Relaxed surfaces of NiCoFe2 (Fm-3m)

Miller indices refer to the conventional cell with roughly a = 5.7 Å. A slab's termination, or an adsorbate's site, needn't be the most stable one. Unless it was free, the lattice is the bulk crystal's, which may come from another functional.

A (110) slab (6 Co, 12 Fe and 6 Ni atoms, net moment 52.6 μB), relaxed in r2SCAN with the first 8 atoms held:
24
Lattice="4.0195 0 0 0 5.6844 0 0 0 24.1887" pbc="T T F"
Ni 0 0 11.089
Fe 2.01 1.421 11.089
Co 0 2.842 11.089
Fe 2.01 4.263 11.089
Co 2.01 0 13.099
Fe 0 1.421 13.099
Ni 2.01 2.842 13.099
Fe 0 4.263 13.099
Fe 2.01 1.427 6.997
Fe 2.01 4.257 6.997
Ni 0 0 7.213
Co 0 2.842 7.216
Ni 2.01 2.842 9.036
Co 2.01 0 9.076
Fe 0 1.43 9.089
Fe 0 4.255 9.089
Fe 2.01 1.413 15.1
Co 0 2.842 15.112
Fe 2.01 4.272 15.1
Ni 0 0 15.153
Co 2.01 0 16.973
Ni 2.01 2.842 16.976
Fe 0 1.415 17.192
Fe 0 4.269 17.192

A (111) slab (8 Co, 16 Fe and 8 Ni atoms, net moment 70.2 μB), relaxed in r2SCAN:
32
Lattice="4.0195 0 0 0 6.9619 0 0 0 27.2675" pbc="T T F"
Ni 0 6.894 7.395
Fe 0 2.304 7.949
Fe 2.01 5.664 7.883
Co 2.01 1.072 8.71
Co 0 4.594 8.81
Fe 2.01 3.395 9.359
Fe 0 6.916 9.604
Ni 2.01 5.683 10.304
Ni 0 2.328 10.369
Fe 2.01 1.111 11.13
Fe 0 4.613 11.22
Co 2.01 3.433 11.964
Co 0 6.942 12.022
Fe 0 2.328 12.845
Fe 2.01 5.74 12.791
Ni 2.01 1.091 13.542
Ni 0 4.711 13.725
Fe 2.01 3.474 14.422
Fe 0 0.062 14.476
Co 2.01 5.822 15.245
Co 0 2.369 15.304
Fe 2.01 1.189 16.047
Fe 0 4.691 16.138
Ni 2.01 3.474 16.899
Ni 0 0.119 16.964
Fe 2.01 5.848 17.664
Fe 0 2.407 17.909
Co 2.01 1.208 18.457
Co 0 4.73 18.557
Fe 2.01 3.498 19.318
Fe 0 0.138 19.384
Ni 2.01 5.87 19.873

A (331) slab (16 Co, 32 Fe and 16 Ni atoms, net moment 140.9 μB), relaxed in r2SCAN:
64
Lattice="8.0389 0 0 2.0097 8.7602 0 0 0 24.5727" pbc="T T F"
Co 4.163 2.597 7.294
Fe 2.034 1.284 7.48
Fe 6.124 1.29 7.479
Ni 4.076 0.007 7.882
Ni 2.077 8.664 7.896
Fe 4.096 7.308 7.996
Fe 8.083 7.33 8.004
Co 2.065 6.004 8.499
Fe 8.084 4.637 8.584
Co 6.091 6.016 8.553
Fe 4.087 4.65 8.657
Ni 6.078 3.249 9.038
Ni 2.069 3.271 8.979
Fe 8.103 1.905 9.172
Fe 4.084 1.854 9.402
Co 2.065 0.434 9.679
Co 6.101 0.446 9.707
Fe 2.06 7.788 10.027
Fe 6.093 7.838 10.046
Ni 8.083 6.447 10.317
Ni 4.098 6.45 10.334
Fe 2.06 5.062 10.632
Fe 6.086 5.03 10.718
Co 8.1 3.687 10.899
Co 4.06 3.693 11.005
Fe 2.049 2.308 11.262
Fe 6.099 2.313 11.366
Ni 8.14 0.942 11.462
Ni 4.037 0.935 11.685
Fe 4.019 8.292 11.967
Fe 8.077 8.338 11.991
Co 2.001 6.903 12.279
Co 6.038 6.929 12.294
Fe 4.02 5.54 12.606
Fe 8.001 5.494 12.582
Ni 1.992 4.137 12.887
Ni 5.928 4.13 13.111
Fe 7.969 2.759 13.206
Fe 3.98 2.764 13.311
Co 1.969 1.378 13.568
Co 5.968 1.385 13.673
Fe 3.969 0.009 13.941
Fe 7.982 0.042 13.855
Ni 3.941 7.382 14.239
Ni 7.995 7.385 14.255
Fe 1.946 5.994 14.527
Fe 5.979 6.044 14.546
Co 3.964 4.638 14.894
Co 7.967 4.626 14.866
Fe 1.945 3.218 15.171
Fe 5.965 3.167 15.401
Ni 7.99 1.823 15.534
Ni 3.96 1.801 15.594
Fe 1.942 0.422 15.916
Fe 5.984 0.435 15.988
Co 1.948 7.816 16.02
Co 5.974 7.828 16.074
Fe 3.943 6.524 16.577
Fe 7.995 6.502 16.568
Ni 1.953 5.065 16.69
Ni 5.962 5.168 16.677
Fe 3.995 3.788 17.093
Fe 7.944 3.781 17.094
Co 1.866 2.474 17.279

A (211) slab (9 Co, 18 Fe and 9 Ni atoms, net moment 79.4 μB), relaxed in r2SCAN:
36
Lattice="4.0195 0 0 0 9.8456 0 0 0 23.4226" pbc="T T F"
Fe 0 2.539 7.14
Co 0 4.967 7.226
Fe 0 7.504 7.163
Ni 0 0.106 7.28
Fe 2.01 4.097 8.111
Fe 2.01 9.037 8.111
Ni 2.01 6.598 8.201
Co 2.01 1.679 8.275
Fe 0 0.853 9.416
Ni 0 3.325 9.399
Fe 0 5.771 9.372
Co 0 8.214 9.414
Co 2.01 4.927 10.545
Fe 2.01 7.387 10.544
Ni 2.01 9.824 10.513
Fe 2.01 2.474 10.561
Co 0 1.641 11.711
Fe 0 4.102 11.701
Ni 0 6.564 11.711
Fe 0 9.025 11.721
Fe 2.01 0.808 12.862
Ni 2.01 3.304 12.91
Fe 2.01 5.741 12.878
Co 2.01 8.201 12.878
Fe 0 2.429 14.006
Co 0 4.914 14.008
Ni 0 9.802 14.024
Fe 0 7.357 14.051
Co 2.01 1.603 15.148
Ni 2.01 6.529 15.222
Fe 2.01 4.091 15.312
Fe 2.01 9.03 15.312
Ni 0 3.176 16.142
Co 0 8.161 16.196
Fe 0 0.743 16.282
Fe 0 5.623 16.259
